Relaxed point defects in Y5SnTe5 (C2/m)

Each is one defect in a periodic cell, named by the atoms that it adds and removes. Nearby atoms may have rearranged, and its site needn't be the most stable one. Unless it was free, the lattice is the bulk crystal's, which may come from another functional.

One interstitial F atom (FSn6Te30Y30), relaxed in r2SCAN+rVV10 with the lattice free:
67
Lattice="-13.7834 -0.0141 -0.006 9.6178 -9.2438 -8.2404 -9.6368 -9.2446 8.2193" pbc="T T T"
Y -4.149 -9.255 -8.213
Y 0.009 -9.206 -6.879
Te 6.848 -9.244 -6.843
Te 4.119 -12.316 -5.487
Y 4.051 -9.239 -5.547
Y -2.858 -6.229 -5.544
Te 4.145 -6.17 -5.49
Te -2.772 -9.291 -5.45
Te -5.556 -12.339 -4.153
Te 1.342 -9.224 -4.162
Te -5.554 -6.275 -4.134
Te -1.474 -12.281 -2.813
Te -8.292 -9.246 -2.814
Te -1.414 -6.111 -2.788
Y -1.359 -15.336 -2.743
Y -8.252 -12.32 -2.726
Y -1.315 -9.2 -2.696
Y -8.221 -6.162 -2.737
Y -11.124 -9.243 -1.463
Y -11.126 -15.401 -1.413
Te -4.172 -15.38 -1.414
Y -4.3 -12.311 -1.394
Te -4.11 -9.23 -1.403
Te -11 -6.165 -1.392
Y -4.21 -6.137 -1.415
Y -11.073 -3.084 -1.389
Te -4.088 -3.06 -1.436
Te -11.005 -12.323 -1.326
Y -0.043 -12.328 -0.068
Y -6.865 -9.224 -0.052
Sn -0.02 -3.071 -0.087
Sn -6.946 -18.47 -0.024
Y -6.934 -15.386 -0.015
Sn -0.031 -15.408 -0.038
Sn -6.996 -12.302 0.027
Sn -13.752 -9.258 0.022
Y 0.006 -6.158 -0.023
Sn -6.881 -6.137 -0.025
Y -6.872 -3.063 -0.027
Te -9.618 -9.117 1.187
Te -2.804 -12.324 1.338
Y -2.686 -3.076 1.346
Te -9.703 -15.359 1.356
Y -2.712 -15.412 1.353
Y -2.668 -9.238 1.383
Te -2.763 -6.155 1.369
Y -9.567 -6.099 1.366
Te -9.647 -3.042 1.39
Y -9.719 -12.199 1.588
Y -12.49 -3.135 2.648
Y -5.56 -12.322 2.685
Te -5.509 -9.236 2.743
Te -12.382 -6.238 2.741
Y -5.56 -6.15 2.691
Te -12.806 -12.499 2.753
Y -12.279 -9.441 2.751
F -10.449 -10.948 3.37
Te -8.127 -12.793 4.141
Te -15.108 -9.217 4.082
Te -8.265 -6.135 4.102
Y -10.91 -12.192 5.28
Te -17.892 -12.323 5.428
Te -17.924 -6.159 5.444
Y -17.833 -9.242 5.474
Te -11.107 -9.11 5.614
Te -20.661 -9.246 6.786
Y -13.894 -9.224 6.857
